Relaxed surfaces of Rh2ZnGe (Fm-3m)

Miller indices refer to the conventional cell with roughly a = 6.0 Å. A slab's termination, or an adsorbate's site, needn't be the most stable one. Unless it was free, the lattice is the bulk crystal's, which may come from another functional.

A (110) slab (4 Ge, 8 Rh and 4 Zn atoms), relaxed in RPBE:
16
Lattice="4.3159 0 0 0 6.1036 0 0 0 20.8138" pbc="T T F"
Zn 0 0 6.883
Ge 0 3.052 7.173
Rh 2.158 1.54 7.303
Rh 2.158 4.564 7.303
Ge 2.158 0 9.308
Zn 2.158 3.052 9.347
Rh 0 1.525 9.374
Rh 0 4.578 9.374
Rh 2.158 1.526 11.44
Rh 2.158 4.577 11.44
Zn 0 0 11.466
Ge 0 3.052 11.506
Rh 0 1.512 13.511
Rh 0 4.592 13.511
Ge 2.158 0 13.64
Zn 2.158 3.052 13.931

A (110) slab with OH added as an adsorbate (8 Ge, 1 H, 1 O, 16 Rh and 8 Zn atoms), relaxed in RPBE with the first 16 atoms held:
34
Lattice="4.3159 6.1036 0 -4.3159 6.1036 0 0 0 20.8138" pbc="T T F"
Zn 0 0 5.633
Zn 0 6.104 5.633
Ge 0 3.052 5.923
Ge 0 9.155 5.923
Rh -2.158 4.564 6.053
Rh 2.158 4.564 6.053
Rh -2.158 7.644 6.053
Rh 2.158 7.644 6.053
Rh 0 1.525 8.124
Zn -2.158 3.052 8.097
Zn 2.158 3.052 8.097
Rh 0 4.578 8.124
Ge -2.158 6.104 8.058
Ge 2.158 6.104 8.058
Rh 0 7.629 8.124
Rh 0 10.682 8.124
Zn -0.008 0.032 10.218
Ge 0.019 3.052 10.244
Rh -2.169 4.587 10.18
Rh 2.153 4.572 10.203
Zn -0.008 6.072 10.218
Rh -2.162 7.635 10.203
Rh 2.147 7.62 10.18
Ge -0.025 9.155 10.299
Rh -0.144 1.584 12.281
Rh -0.144 4.519 12.281
Rh 0.03 7.531 12.268
Rh 0.03 10.78 12.268
Ge -2.159 6.138 12.374
Ge 2.157 6.069 12.374
Zn 2.019 9.155 12.634
Zn -1.547 9.155 13.415
O 0.839 3.052 13.846
H 0.49 3.052 14.752

A (110) slab with OH added as an adsorbate (8 Ge, 1 H, 1 O, 16 Rh and 8 Zn atoms), relaxed in RPBE with the first 16 atoms held:
34
Lattice="4.3159 6.1036 0 -4.3159 6.1036 0 0 0 20.8138" pbc="T T F"
Zn 0 0 5.633
Zn 0 6.104 5.633
Ge 0 3.052 5.923
Ge 0 9.155 5.923
Rh -2.158 4.564 6.053
Rh 2.158 4.564 6.053
Rh -2.158 7.644 6.053
Rh 2.158 7.644 6.053
Rh 0 1.525 8.124
Zn -2.158 3.052 8.097
Zn 2.158 3.052 8.097
Rh 0 4.578 8.124
Ge -2.158 6.104 8.058
Ge 2.158 6.104 8.058
Rh 0 7.629 8.124
Rh 0 10.682 8.124
Rh -2.174 4.572 10.217
Rh 2.184 4.586 10.189
Zn 0.001 6.1 10.19
Rh -2.178 7.632 10.179
Rh 2.154 7.644 10.204
Zn -0.006 12.182 10.24
Ge -0.012 3.051 10.268
Ge 0.011 9.165 10.262
Rh 0.01 4.616 12.241
Rh -0.035 7.604 12.212
Rh -0.018 1.488 12.264
Ge -2.138 6.124 12.332
Rh -0.139 10.625 12.337
Ge 2.138 6.104 12.395
Zn 2.073 3.025 12.668
Zn -1.95 3.042 13.043
O 0.892 9.841 14.171
H -3.142 4.505 14.696

A (110) slab with OH added as an adsorbate (8 Ge, 1 H, 1 O, 16 Rh and 8 Zn atoms), relaxed in RPBE with the first 16 atoms held:
34
Lattice="4.3159 6.1036 0 -4.3159 6.1036 0 0 0 20.8138" pbc="T T F"
Zn 0 0 5.633
Zn 0 6.104 5.633
Ge 0 3.052 5.923
Ge 0 9.155 5.923
Rh -2.158 4.564 6.053
Rh 2.158 4.564 6.053
Rh -2.158 7.644 6.053
Rh 2.158 7.644 6.053
Rh 0 1.525 8.124
Zn -2.158 3.052 8.097
Zn 2.158 3.052 8.097
Rh 0 4.578 8.124
Ge -2.158 6.104 8.058
Ge 2.158 6.104 8.058
Rh 0 7.629 8.124
Rh 0 10.682 8.124
Ge -0.012 3.048 10.243
Rh 2.151 4.563 10.169
Zn 0.013 6.104 10.194
Zn 4.313 6.104 10.229
Rh 2.151 7.645 10.169
Ge -0.012 9.16 10.243
Rh -2.173 4.597 10.253
Rh -2.173 7.61 10.253
Rh -0.176 1.537 12.249
Rh -0.176 10.67 12.249
Rh 0.04 4.578 12.253
Rh 0.04 7.629 12.253
Ge -1.927 6.104 12.417
Ge 2.081 6.104 12.358
Zn -2.199 3.113 12.628
Zn -2.199 9.094 12.628
O -3.247 6.104 13.851
H -2.889 6.104 14.759

A (110) slab (8 Ge, 16 Rh and 8 Zn atoms), relaxed in RPBE with the first 16 atoms held:
32
Lattice="4.3159 6.1036 0 -4.3159 6.1036 0 0 0 20.8138" pbc="T T F"
Zn 0 0 5.633
Zn 0 6.104 5.633
Ge 0 3.052 5.923
Ge 0 9.155 5.923
Rh -2.158 4.564 6.053
Rh 2.158 4.564 6.053
Rh -2.158 7.644 6.053
Rh 2.158 7.644 6.053
Rh 0 1.525 8.124
Zn -2.158 3.052 8.097
Zn 2.158 3.052 8.097
Rh 0 4.578 8.124
Ge -2.158 6.104 8.058
Ge 2.158 6.104 8.058
Rh 0 7.629 8.124
Rh 0 10.682 8.124
Rh -2.152 4.577 10.194
Rh 2.164 4.579 10.191
Zn -4.31 6.103 10.218
Zn 0.006 6.104 10.218
Rh -2.152 7.628 10.191
Rh 2.164 7.63 10.194
Ge 0.006 3.052 10.261
Ge 0.005 9.155 10.259
Rh 0.013 1.512 12.262
Rh 0.013 4.592 12.262
Rh 0.008 7.616 12.262
Rh 0.008 10.695 12.262
Ge -2.148 6.104 12.411
Ge 2.168 6.103 12.411
Zn -2.148 3.052 12.689
Zn -2.148 9.155 12.698
